Relaxed structures from a DFT study of a proton bound to N at the 180° domain wall on (21-30) in wurtzite GaN

They can include metastable forms and reference structures, such as a clean host or a free molecule. Learned potentials proposed many of the starting structures, and made any amorphous part.

The defect with the wall at one place (Ga108HN108, charge +1), relaxed in r2SCAN+rVV10:
217
Lattice="10.3488 0 0 0 8.4054 0 -0.0001 2.9988 28.1843" pbc="T T T"
N 2.779 0.249 0.391
N 7.953 0.249 0.39
Ga 4.755 0.267 0.406
Ga 9.928 0.267 0.406
N 0.191 2.038 0.743
N 5.365 2.038 0.743
Ga 2.167 2.017 0.751
Ga 7.341 2.018 0.75
N 2.773 5.661 1.442
N 7.947 5.661 1.442
Ga 4.753 5.667 1.459
Ga 9.926 5.667 1.46
Ga 2.145 7.447 1.753
Ga 7.319 7.447 1.753
N 0.206 7.457 1.76
N 5.38 7.457 1.76
N 2.788 2.653 2.457
Ga 4.73 2.653 2.455
N 7.963 2.653 2.457
Ga 9.904 2.653 2.456
N 0.202 4.445 2.803
Ga 2.145 4.45 2.797
N 5.376 4.445 2.803
Ga 7.319 4.45 2.797
N 2.783 8.053 3.49
Ga 4.73 8.057 3.5
N 7.957 8.053 3.489
Ga 9.904 8.058 3.5
Ga 2.144 1.445 3.843
Ga 7.319 1.445 3.843
N 0.196 1.45 3.841
N 5.37 1.45 3.84
N 2.783 5.047 4.533
Ga 4.73 5.047 4.538
N 7.957 5.047 4.532
Ga 9.904 5.047 4.539
N 0.196 6.848 4.875
Ga 2.145 6.848 4.875
N 5.37 6.848 4.875
Ga 7.32 6.848 4.874
N 2.782 2.045 5.576
Ga 4.732 2.045 5.576
N 7.957 2.045 5.575
Ga 9.906 2.045 5.577
N 0.194 3.846 5.919
Ga 2.141 3.846 5.913
N 5.369 3.847 5.919
Ga 7.316 3.846 5.912
N 2.781 7.443 6.611
Ga 4.729 7.448 6.608
N 7.955 7.443 6.61
Ga 9.903 7.448 6.608
N 0.193 0.84 6.962
Ga 2.139 0.836 6.952
N 5.367 0.84 6.961
Ga 7.314 0.836 6.95
N 2.785 4.448 7.649
N 7.959 4.448 7.648
Ga 4.727 4.444 7.654
Ga 9.902 4.443 7.654
N 0.197 6.239 7.994
Ga 2.138 6.241 7.996
N 5.371 6.24 7.994
Ga 7.312 6.241 7.995
N 2.787 1.437 8.692
Ga 4.726 1.446 8.697
N 7.962 1.437 8.69
Ga 9.9 1.445 8.698
N 0.18 3.231 9.009
Ga 2.159 3.227 8.993
N 5.354 3.232 9.008
Ga 7.333 3.227 8.992
N 2.77 6.856 9.708
Ga 4.746 6.875 9.699
N 7.945 6.857 9.707
Ga 9.921 6.875 9.699
Ga 2.159 8.627 10.047
Ga 7.333 8.627 10.043
N 0.183 8.643 10.062
N 5.358 8.644 10.059
N 2.222 3.835 10.845
N 7.397 3.836 10.842
Ga 0.248 3.851 10.842
Ga 5.422 3.853 10.842
Ga 2.836 5.605 11.185
N 4.811 5.623 11.192
Ga 8.009 5.605 11.184
N 9.985 5.622 11.191
N 2.227 9.247 11.897
N 7.403 9.248 11.891
Ga 0.248 9.251 11.898
Ga 5.423 9.254 11.894
Ga 2.859 2.627 12.191
N 4.797 2.638 12.212
Ga 8.032 2.628 12.189
N 9.971 2.635 12.213
Ga 0.275 6.236 12.886
N 2.215 6.24 12.907
Ga 5.447 6.241 12.889
N 7.389 6.242 12.904
Ga 2.859 8.035 13.237
Ga 8.031 8.037 13.231
N 4.801 8.033 13.255
N 9.975 8.026 13.261
Ga 0.276 3.235 13.935
N 2.221 3.233 13.945
Ga 5.449 3.241 13.936
N 7.396 3.237 13.94
Ga 2.863 5.032 14.276
N 4.81 5.04 14.289
Ga 8.033 5.034 14.275
N 9.982 5.035 14.286
Ga 0.275 8.629 14.976
N 2.219 8.631 14.992
Ga 5.447 8.639 14.974
N 7.396 8.638 14.979
Ga 2.862 2.03 15.316
N 4.811 2.034 15.328
Ga 8.03 2.035 15.312
N 9.982 2.02 15.325
Ga 0.282 5.624 15.999
N 2.225 5.632 16.023
Ga 5.451 5.639 16.009
N 7.401 5.641 16.019
Ga 8.027 7.44 16.349
Ga 2.861 7.431 16.361
N 4.805 7.439 16.37
N 9.982 7.42 16.399
Ga 0.28 2.611 17.038
N 2.225 2.628 17.065
Ga 5.454 2.635 17.05
N 7.404 2.64 17.058
Ga 2.887 4.428 17.385
N 4.825 4.437 17.403
Ga 8.031 4.441 17.395
N 9.987 4.413 17.383
N 2.215 8.03 18.122
Ga 0.299 8.076 18.062
Ga 5.43 8.054 18.088
N 7.386 8.069 18.075
Ga 8.033 9.86 18.445
Ga 2.868 9.849 18.456
N 9.989 9.825 18.47
N 4.812 9.85 18.452
Ga 0.36 4.932 19.061
N 2.265 5.037 19.133
Ga 5.445 5.036 19.136
N 7.401 5.049 19.132
Ga 2.884 6.841 19.5
N 4.828 6.848 19.492
Ga 7.904 6.877 19.455
N 9.946 6.761 19.589
Ga 0.291 10.46 20.195
N 2.235 10.454 20.188
Ga 5.463 10.452 20.183
N 7.414 10.456 20.179
H 9.659 6.131 20.355
Ga 2.89 3.843 20.542
N 4.83 3.847 20.532
Ga 8.04 3.851 20.527
N 10.003 3.866 20.516
N 2.272 7.463 21.233
Ga 5.449 7.457 21.238
N 7.406 7.461 21.218
Ga 0.37 7.554 21.342
Ga 2.899 9.276 21.587
N 4.835 9.262 21.576
Ga 8.04 9.263 21.58
N 9.995 9.291 21.59
Ga 0.302 4.457 22.273
N 2.244 4.455 22.261
Ga 5.469 4.451 22.271
N 7.421 4.459 22.256
Ga 2.891 6.247 22.634
N 4.832 6.252 22.615
Ga 8.043 6.262 22.621
N 10.005 6.27 22.597
Ga 0.29 9.884 23.343
N 2.238 9.861 23.309
Ga 5.465 9.861 23.323
N 7.415 9.862 23.306
N 4.828 3.257 23.65
Ga 2.883 3.257 23.661
Ga 8.05 3.26 23.655
N 9.998 3.275 23.65
N 2.234 6.853 24.344
N 7.413 6.856 24.342
Ga 0.286 6.859 24.366
Ga 5.464 6.859 24.357
Ga 2.877 8.653 24.7
N 4.823 8.656 24.693
Ga 8.05 8.656 24.698
N 9.998 8.66 24.693
Ga 0.286 3.861 25.405
N 2.229 3.861 25.38
Ga 5.46 3.855 25.4
N 7.403 3.861 25.377
Ga 2.875 5.652 25.748
N 4.816 5.652 25.728
Ga 8.046 5.652 25.745
N 9.988 5.655 25.73
Ga 0.284 9.266 26.449
N 2.222 9.254 26.422
Ga 5.457 9.264 26.446
N 7.396 9.255 26.422
Ga 2.849 11.044 26.74
Ga 8.021 11.045 26.738
N 4.828 11.05 26.741
N 10.001 11.052 26.74
N 2.234 6.269 27.443
Ga 5.433 6.288 27.45
N 7.409 6.269 27.441
Ga 0.258 6.29 27.452
Ga 2.845 8.039 27.793
Ga 8.018 8.04 27.793
N 4.82 8.057 27.792
N 9.994 8.058 27.793

The defect with the wall at one place (Ga108HN108, charge +1), relaxed in r2SCAN+rVV10:
217
Lattice="10.3488 0 0 0 8.4054 0 -0.0001 2.9988 28.1843" pbc="T T T"
N 2.786 0.243 0.39
N 7.961 0.243 0.389
Ga 4.761 0.26 0.387
Ga 9.935 0.26 0.389
N 0.198 2.03 0.741
Ga 2.173 2.011 0.734
N 5.372 2.03 0.737
Ga 7.348 2.012 0.731
N 2.78 5.657 1.439
Ga 4.76 5.663 1.435
N 7.955 5.658 1.436
Ga 9.934 5.662 1.44
Ga 2.15 7.442 1.737
Ga 7.324 7.442 1.735
N 0.211 7.452 1.76
N 5.386 7.451 1.756
Ga 4.734 2.648 2.431
Ga 9.908 2.649 2.436
N 2.793 2.65 2.454
N 7.967 2.65 2.451
N 0.206 4.441 2.799
Ga 2.148 4.446 2.778
N 5.381 4.441 2.791
Ga 7.324 4.447 2.775
N 2.787 8.051 3.489
Ga 4.733 8.055 3.478
N 7.959 8.051 3.486
Ga 9.906 8.056 3.482
N 0.199 1.449 3.84
Ga 2.146 1.442 3.824
N 5.372 1.448 3.833
Ga 7.321 1.443 3.821
N 2.779 5.044 4.532
N 7.963 5.048 4.523
Ga 4.725 5.05 4.501
Ga 9.909 5.05 4.514
N 0.198 6.85 4.872
Ga 2.145 6.849 4.86
N 5.37 6.845 4.869
Ga 7.322 6.847 4.858
Ga 4.725 2.046 5.547
N 2.777 2.047 5.574
N 7.961 2.046 5.564
Ga 9.906 2.046 5.558
Ga 2.137 3.844 5.902
N 5.377 3.843 5.884
Ga 7.319 3.844 5.882
N 0.188 3.851 5.925
N 2.771 7.448 6.612
N 7.963 7.447 6.603
Ga 9.91 7.448 6.593
Ga 4.719 7.45 6.583
Ga 2.135 0.846 6.944
N 5.376 0.837 6.926
Ga 7.319 0.838 6.926
N 0.187 0.849 6.966
N 2.827 4.473 7.621
Ga 4.809 4.506 7.578
N 7.892 4.452 7.645
Ga 9.83 4.485 7.601
N 0.185 6.241 7.997
Ga 2.134 6.254 7.998
N 5.372 6.284 8.001
Ga 7.317 6.274 7.997
N 2.826 1.402 8.684
Ga 4.809 1.355 8.673
N 7.892 1.435 8.69
Ga 9.831 1.383 8.68
H 0.934 3.249 9.04
Ga 2.845 3.246 9.041
N 5.272 3.247 9.042
Ga 7.284 3.247 9.041
N 10.273 3.246 9.042
N 2.768 6.844 9.734
Ga 4.717 6.839 9.743
N 7.961 6.844 9.735
Ga 9.906 6.838 9.738
Ga 2.134 8.649 10.091
N 5.373 8.628 10.103
Ga 7.317 8.635 10.103
N 0.186 8.651 10.074
N 7.894 3.845 10.785
N 2.826 3.858 10.815
Ga 9.833 3.864 10.841
Ga 4.808 3.871 10.872
N 0.187 5.639 11.125
Ga 2.135 5.653 11.131
N 5.375 5.673 11.139
Ga 7.319 5.668 11.14
N 2.776 9.249 11.81
Ga 4.724 9.241 11.835
N 7.959 9.244 11.819
Ga 9.905 9.246 11.825
N 0.188 2.648 12.159
Ga 2.137 2.637 12.177
N 5.377 2.625 12.195
Ga 7.319 2.629 12.196
N 2.779 6.246 12.856
N 7.961 6.248 12.865
Ga 4.728 6.256 12.887
Ga 9.91 6.252 12.879
Ga 2.142 8.048 13.212
Ga 7.318 8.048 13.217
N 0.198 8.053 13.201
N 5.37 8.053 13.211
N 2.78 3.24 13.895
Ga 4.728 3.244 13.928
N 7.964 3.242 13.904
Ga 9.91 3.246 13.917
N 0.198 5.045 14.247
N 5.371 5.043 14.248
Ga 2.143 5.041 14.252
Ga 7.319 5.04 14.253
N 2.792 8.653 14.931
N 7.967 8.655 14.935
Ga 9.909 8.649 14.953
Ga 4.735 8.65 14.96
N 0.206 2.038 15.283
Ga 2.146 2.039 15.3
N 5.38 2.039 15.291
Ga 7.322 2.04 15.304
N 2.798 5.643 15.974
N 7.972 5.644 15.976
Ga 4.737 5.654 16.002
Ga 9.91 5.654 15.999
N 0.192 7.439 16.293
Ga 2.171 7.433 16.292
N 5.367 7.438 16.297
Ga 7.346 7.434 16.295
N 2.785 2.659 16.995
Ga 4.76 2.678 17.009
N 7.96 2.66 16.998
Ga 9.935 2.678 17.003
N 0.199 4.447 17.344
Ga 2.173 4.43 17.345
N 5.373 4.447 17.347
Ga 7.348 4.431 17.347
N 2.238 8.045 18.126
N 7.413 8.046 18.129
Ga 0.263 8.062 18.142
Ga 5.438 8.063 18.145
Ga 2.849 9.813 18.488
N 4.825 9.832 18.483
Ga 8.026 9.814 18.489
N 10.001 9.832 18.48
Ga 0.264 5.059 19.194
N 2.244 5.054 19.177
Ga 5.439 5.06 19.196
N 7.418 5.055 19.179
Ga 2.872 6.839 19.489
N 4.81 6.848 19.497
Ga 8.047 6.84 19.491
N 9.985 6.848 19.496
Ga 0.286 10.452 20.191
N 2.227 10.453 20.192
Ga 5.46 10.452 20.192
N 7.402 10.453 20.193
Ga 2.871 3.844 20.532
N 4.814 3.838 20.539
Ga 8.046 3.844 20.533
N 9.988 3.838 20.538
N 2.232 7.449 21.224
N 7.406 7.449 21.225
Ga 0.285 7.452 21.235
Ga 5.46 7.453 21.235
Ga 2.87 9.246 21.578
Ga 8.045 9.246 21.578
N 4.818 9.25 21.576
N 9.993 9.25 21.575
Ga 0.284 4.444 22.273
N 2.231 4.444 22.266
Ga 5.459 4.444 22.273
N 7.405 4.444 22.266
Ga 2.868 6.245 22.609
N 4.818 6.245 22.61
Ga 8.043 6.245 22.609
N 9.992 6.245 22.61
Ga 0.281 9.848 23.31
N 2.231 9.849 23.308
Ga 5.456 9.849 23.31
N 7.405 9.849 23.309
Ga 2.871 3.244 23.646
Ga 8.046 3.245 23.646
N 4.818 3.245 23.652
N 9.993 3.245 23.652
Ga 0.283 6.848 24.341
N 2.231 6.843 24.343
Ga 5.458 6.848 24.34
N 7.405 6.844 24.343
Ga 2.872 8.641 24.684
N 4.819 8.645 24.693
Ga 8.047 8.641 24.684
N 9.993 8.645 24.694
Ga 0.284 3.845 25.386
N 2.226 3.85 25.38
Ga 5.458 3.845 25.386
N 7.401 3.85 25.38
Ga 2.873 5.642 25.728
N 4.814 5.641 25.726
Ga 8.047 5.642 25.728
N 9.989 5.641 25.727
N 2.223 9.246 26.422
N 7.397 9.246 26.421
Ga 0.285 9.254 26.428
Ga 5.459 9.255 26.427
Ga 2.85 11.035 26.724
N 4.83 11.039 26.739
Ga 8.026 11.035 26.724
N 10.005 11.04 26.741
Ga 0.263 6.279 27.431
N 2.239 6.26 27.439
Ga 5.438 6.28 27.429
N 7.413 6.261 27.438
Ga 2.849 8.031 27.775
N 4.824 8.048 27.787
Ga 8.025 8.032 27.774
N 10.001 8.048 27.79

The defect with the wall at one place (Ga108HN108, charge +1), relaxed in r2SCAN+rVV10:
217
Lattice="10.3488 0 0 0 8.4054 0 -0.0001 2.9988 28.1843" pbc="T T T"
N 2.778 0.243 0.389
N 7.953 0.243 0.39
Ga 4.753 0.259 0.397
Ga 9.928 0.259 0.396
N 0.19 2.03 0.742
Ga 2.166 2.012 0.742
N 5.365 2.029 0.742
Ga 7.341 2.012 0.743
N 2.774 5.657 1.44
Ga 4.754 5.661 1.449
N 7.949 5.657 1.441
Ga 9.928 5.661 1.45
Ga 2.146 7.443 1.745
Ga 7.32 7.443 1.746
N 0.207 7.451 1.759
N 5.381 7.451 1.759
Ga 4.732 2.65 2.446
Ga 9.907 2.65 2.446
N 2.791 2.651 2.454
N 7.965 2.651 2.455
N 0.205 4.442 2.803
Ga 2.147 4.448 2.789
N 5.379 4.442 2.802
Ga 7.322 4.448 2.79
N 2.787 8.053 3.488
Ga 4.734 8.057 3.49
N 7.962 8.053 3.489
Ga 9.908 8.057 3.491
N 0.201 1.45 3.84
Ga 2.149 1.445 3.835
N 5.375 1.45 3.84
Ga 7.323 1.445 3.835
N 2.789 5.049 4.53
Ga 4.736 5.049 4.53
N 7.963 5.049 4.531
Ga 9.91 5.049 4.531
N 0.202 6.85 4.876
Ga 2.152 6.851 4.867
N 5.377 6.85 4.875
Ga 7.326 6.851 4.868
N 2.79 2.049 5.573
Ga 4.74 2.049 5.568
N 7.964 2.049 5.574
Ga 9.914 2.049 5.568
Ga 2.15 3.85 5.905
Ga 7.324 3.85 5.906
N 0.203 3.85 5.921
N 5.377 3.85 5.919
N 2.79 7.449 6.609
N 7.965 7.45 6.611
Ga 4.738 7.455 6.599
Ga 9.913 7.455 6.6
Ga 2.15 0.842 6.944
Ga 7.323 0.843 6.944
N 0.203 0.847 6.962
N 5.377 0.846 6.962
N 2.796 4.456 7.647
Ga 4.74 4.451 7.648
N 7.971 4.456 7.648
Ga 9.913 4.451 7.647
N 0.208 6.248 7.997
Ga 2.151 6.249 7.989
N 5.382 6.248 7.992
Ga 7.322 6.248 7.988
N 2.8 1.447 8.69
N 7.975 1.448 8.689
Ga 4.74 1.457 8.692
Ga 9.912 1.458 8.689
N 0.191 3.245 9.016
Ga 2.173 3.236 8.986
N 5.369 3.243 9.011
Ga 7.348 3.237 8.988
N 2.786 6.868 9.705
Ga 4.765 6.891 9.691
N 7.955 6.867 9.71
Ga 9.925 6.889 9.688
Ga 2.175 8.638 10.039
Ga 7.348 8.642 10.041
N 0.196 8.656 10.059
N 5.374 8.658 10.06
N 7.423 3.85 10.846
Ga 0.274 3.874 10.839
N 2.242 3.85 10.844
Ga 5.445 3.865 10.84
Ga 2.872 5.614 11.172
N 4.839 5.638 11.188
Ga 8.009 5.627 11.188
N 10.002 5.647 11.213
Ga 0.261 9.29 11.878
N 2.239 9.264 11.891
Ga 5.445 9.267 11.894
N 7.426 9.261 11.893
Ga 2.886 2.638 12.181
Ga 8.039 2.641 12.199
N 4.818 2.651 12.209
N 9.99 2.671 12.23
Ga 0.374 6.389 12.82
N 2.267 6.266 12.9
Ga 5.448 6.26 12.892
N 7.397 6.257 12.916
H 9.641 4.735 13.22
Ga 2.895 8.075 13.244
Ga 8.038 8.056 13.248
N 4.826 8.055 13.257
N 9.988 8.083 13.255
N 2.263 3.235 13.946
Ga 5.444 3.239 13.948
Ga 0.356 3.126 13.977
N 7.398 3.244 13.951
N 9.943 5.004 14.17
Ga 2.88 5.042 14.283
N 4.824 5.051 14.293
Ga 7.898 5.058 14.341
Ga 0.29 8.637 14.999
N 2.231 8.645 14.983
Ga 5.46 8.644 14.996
N 7.407 8.645 14.989
Ga 2.886 2.033 15.347
N 4.824 2.039 15.336
Ga 8.03 2.042 15.34
N 9.986 2.021 15.352
N 2.21 5.635 16.003
Ga 5.425 5.647 16.046
Ga 0.294 5.659 16.082
N 7.38 5.655 16.061
Ga 2.863 7.449 16.374
N 4.806 7.448 16.374
N 9.978 7.426 16.355
Ga 8.024 7.457 16.387
Ga 0.281 2.627 17.084
N 2.224 2.635 17.064
Ga 5.449 2.639 17.078
N 7.399 2.64 17.068
Ga 2.858 4.432 17.419
N 4.801 4.44 17.414
Ga 8.023 4.435 17.433
N 9.977 4.435 17.383
Ga 0.272 8.04 18.119
N 2.218 8.038 18.099
Ga 5.444 8.044 18.119
N 7.395 8.046 18.11
Ga 2.861 9.839 18.463
N 4.808 9.844 18.453
Ga 8.029 9.845 18.467
N 9.98 9.837 18.45
N 2.215 5.04 19.136
N 7.393 5.04 19.149
Ga 0.27 5.04 19.154
Ga 5.442 5.041 19.158
Ga 2.858 6.84 19.499
N 4.805 6.842 19.491
Ga 8.028 6.842 19.504
N 9.978 6.837 19.485
Ga 0.271 10.439 20.197
N 2.218 10.442 20.183
Ga 5.443 10.444 20.197
N 7.392 10.444 20.188
Ga 2.856 3.838 20.536
N 4.804 3.84 20.53
Ga 8.029 3.838 20.544
N 9.979 3.837 20.52
Ga 0.269 7.441 21.232
N 2.217 7.441 21.22
Ga 5.443 7.443 21.235
N 7.392 7.443 21.225
Ga 2.857 9.242 21.58
N 4.805 9.243 21.573
Ga 8.03 9.242 21.582
N 9.979 9.241 21.57
Ga 0.269 4.439 22.268
N 2.217 4.44 22.258
Ga 5.443 4.44 22.273
N 7.392 4.441 22.264
Ga 2.856 6.24 22.616
N 4.805 6.241 22.61
Ga 8.03 6.241 22.619
N 9.979 6.239 22.607
Ga 0.268 9.843 23.314
N 2.218 9.844 23.304
Ga 5.442 9.844 23.315
N 7.393 9.845 23.307
Ga 2.859 3.24 23.65
N 4.806 3.241 23.649
N 9.981 3.241 23.645
Ga 8.033 3.24 23.653
Ga 0.271 6.843 24.346
N 2.219 6.84 24.341
Ga 5.445 6.844 24.348
N 7.394 6.84 24.343
Ga 2.86 8.638 24.691
N 4.807 8.642 24.693
Ga 8.035 8.639 24.692
N 9.981 8.641 24.692
Ga 0.272 3.841 25.389
N 2.215 3.847 25.376
Ga 5.446 3.842 25.392
N 7.389 3.847 25.379
Ga 2.862 5.639 25.735
N 4.803 5.638 25.727
Ga 8.036 5.639 25.737
N 9.978 5.638 25.726
N 2.212 9.244 26.421
N 7.387 9.244 26.422
Ga 0.274 9.252 26.435
Ga 5.448 9.252 26.436
Ga 2.84 11.034 26.731
N 4.819 11.038 26.74
Ga 8.014 11.034 26.733
N 9.994 11.038 26.739
Ga 0.253 6.277 27.439
N 2.229 6.26 27.439
Ga 5.428 6.277 27.44
N 7.404 6.26 27.44
Ga 2.841 8.031 27.785
N 4.816 8.046 27.791
Ga 8.015 8.031 27.785
N 9.99 8.046 27.791

The defect with the wall at one place (Ga108HN108, charge +1), relaxed in r2SCAN+rVV10:
217
Lattice="10.3488 0 0 0 8.4054 0 -0.0001 2.9988 28.1843" pbc="T T T"
N 2.779 0.244 0.389
N 7.954 0.244 0.391
Ga 4.754 0.259 0.397
Ga 9.929 0.259 0.397
N 0.191 2.03 0.74
Ga 2.167 2.013 0.742
N 5.366 2.029 0.741
Ga 7.342 2.013 0.743
N 2.776 5.657 1.44
Ga 4.755 5.661 1.45
N 7.95 5.657 1.441
Ga 9.93 5.661 1.45
Ga 2.147 7.443 1.746
Ga 7.321 7.443 1.747
N 0.208 7.451 1.759
N 5.383 7.451 1.759
Ga 4.734 2.65 2.445
Ga 9.908 2.651 2.445
N 2.792 2.652 2.452
N 7.966 2.652 2.454
N 0.206 4.443 2.803
Ga 2.149 4.448 2.79
N 5.38 4.443 2.803
Ga 7.323 4.448 2.792
N 2.789 8.053 3.487
Ga 4.736 8.056 3.491
N 7.963 8.053 3.489
Ga 9.91 8.056 3.491
N 0.203 1.45 3.836
Ga 2.151 1.446 3.832
N 5.377 1.449 3.837
Ga 7.325 1.446 3.834
N 2.79 5.049 4.531
N 7.965 5.049 4.533
Ga 4.737 5.05 4.531
Ga 9.912 5.05 4.53
N 0.203 6.851 4.876
Ga 2.154 6.851 4.867
N 5.378 6.851 4.876
Ga 7.328 6.851 4.869
N 2.792 2.05 5.568
Ga 4.74 2.049 5.564
N 7.966 2.05 5.57
Ga 9.915 2.049 5.563
N 0.205 3.849 5.919
Ga 2.154 3.849 5.909
N 5.379 3.849 5.918
Ga 7.328 3.85 5.911
N 2.792 7.452 6.609
Ga 4.743 7.453 6.605
N 7.967 7.453 6.613
Ga 9.916 7.454 6.604
Ga 2.153 0.848 6.941
Ga 7.326 0.849 6.943
N 5.379 0.849 6.957
N 0.205 0.85 6.956
Ga 4.741 4.453 7.641
Ga 9.915 4.455 7.639
N 2.793 4.448 7.65
N 7.968 4.449 7.653
Ga 2.152 6.247 7.978
Ga 7.325 6.247 7.984
N 0.204 6.252 7.999
N 5.379 6.251 7.999
Ga 4.743 1.449 8.685
N 2.799 1.454 8.684
N 7.973 1.457 8.686
Ga 9.914 1.452 8.68
N 0.212 3.248 9.036
Ga 2.155 3.245 9.026
N 5.386 3.246 9.034
Ga 7.327 3.248 9.032
N 7.974 6.85 9.734
N 2.802 6.853 9.724
Ga 4.742 6.862 9.726
Ga 9.912 6.864 9.724
Ga 2.174 8.641 10.024
N 5.37 8.647 10.049
Ga 7.349 8.642 10.027
N 0.191 8.65 10.045
N 2.788 3.86 10.745
Ga 4.766 3.883 10.733
Ga 9.94 3.891 10.727
N 7.966 3.868 10.754
Ga 2.189 5.631 11.066
Ga 7.34 5.639 11.084
N 0.207 5.666 11.103
N 5.368 5.655 11.098
Ga 0.257 9.291 11.862
N 2.231 9.254 11.881
Ga 5.443 9.269 11.878
N 7.419 9.254 11.883
Ga 2.865 2.61 12.217
N 4.833 2.634 12.23
Ga 8.014 2.619 12.232
N 10.002 2.655 12.252
N 2.274 6.268 12.924
Ga 5.418 6.27 12.929
N 7.406 6.264 12.939
Ga 0.342 6.385 12.889
H 9.603 4.66 13.226
Ga 2.89 8.065 13.236
Ga 8.037 8.05 13.24
N 4.818 8.063 13.253
N 9.981 8.094 13.254
Ga 5.444 3.238 13.941
Ga 0.363 3.12 13.972
N 2.261 3.238 13.953
N 7.393 3.253 13.957
N 9.931 5.005 14.143
Ga 2.879 5.046 14.275
N 4.818 5.044 14.298
Ga 7.893 5.07 14.337
Ga 0.288 8.644 14.998
N 2.229 8.648 14.98
Ga 5.46 8.65 14.992
N 7.407 8.65 14.986
N 4.825 2.042 15.339
Ga 8.031 2.044 15.343
Ga 2.89 2.03 15.353
N 9.986 2.028 15.356
N 2.209 5.633 16.004
Ga 5.425 5.648 16.05
Ga 0.299 5.659 16.105
N 7.38 5.655 16.065
Ga 2.861 7.45 16.37
N 4.805 7.449 16.371
N 9.977 7.425 16.351
Ga 8.021 7.459 16.384
Ga 0.281 2.627 17.087
N 2.224 2.636 17.066
Ga 5.449 2.639 17.079
N 7.398 2.642 17.071
Ga 2.859 4.432 17.422
N 4.802 4.44 17.416
Ga 8.02 4.437 17.436
N 9.975 4.433 17.391
Ga 0.272 8.041 18.119
N 2.217 8.038 18.097
Ga 5.444 8.045 18.117
N 7.395 8.047 18.109
Ga 2.861 9.839 18.465
N 4.808 9.844 18.454
Ga 8.029 9.845 18.468
N 9.98 9.836 18.452
N 2.215 5.04 19.138
Ga 0.27 5.039 19.161
Ga 5.442 5.042 19.161
N 7.393 5.041 19.152
Ga 2.858 6.841 19.499
N 4.805 6.843 19.491
Ga 8.028 6.843 19.504
N 9.978 6.838 19.485
Ga 0.271 10.438 20.199
N 2.218 10.441 20.184
Ga 5.443 10.444 20.199
N 7.393 10.445 20.189
Ga 2.857 3.838 20.538
N 4.804 3.84 20.532
Ga 8.029 3.838 20.546
N 9.979 3.836 20.523
Ga 0.27 7.441 21.233
N 2.218 7.441 21.22
Ga 5.443 7.444 21.235
N 7.392 7.443 21.226
Ga 2.857 9.242 21.581
N 4.805 9.243 21.573
Ga 8.03 9.243 21.584
N 9.979 9.241 21.572
Ga 0.27 4.439 22.271
N 2.217 4.44 22.259
Ga 5.443 4.441 22.274
N 7.392 4.441 22.266
Ga 2.857 6.241 22.616
N 4.805 6.241 22.61
Ga 8.031 6.241 22.619
N 9.98 6.239 22.607
Ga 0.269 9.843 23.315
N 2.219 9.844 23.305
Ga 5.443 9.845 23.316
N 7.393 9.845 23.308
N 4.806 3.241 23.65
N 9.981 3.24 23.647
Ga 2.86 3.24 23.651
Ga 8.034 3.24 23.654
Ga 0.272 6.844 24.347
N 2.22 6.84 24.341
Ga 5.446 6.845 24.348
N 7.394 6.841 24.343
Ga 2.861 8.639 24.692
N 4.808 8.642 24.694
Ga 8.035 8.639 24.693
N 9.982 8.641 24.692
Ga 0.273 3.842 25.391
N 2.216 3.847 25.377
Ga 5.447 3.842 25.392
N 7.39 3.848 25.38
Ga 2.863 5.64 25.736
N 4.804 5.638 25.727
Ga 8.037 5.64 25.737
N 9.979 5.638 25.726
N 2.213 9.244 26.421
N 7.388 9.244 26.423
Ga 0.275 9.252 26.436
Ga 5.449 9.252 26.437
Ga 2.841 11.034 26.732
N 4.82 11.038 26.741
Ga 8.015 11.034 26.734
N 9.994 11.038 26.74
Ga 0.254 6.277 27.439
N 2.23 6.261 27.438
Ga 5.428 6.277 27.439
N 7.404 6.261 27.44
Ga 2.842 8.031 27.785
N 4.816 8.046 27.791
Ga 8.016 8.031 27.786
N 9.991 8.046 27.791
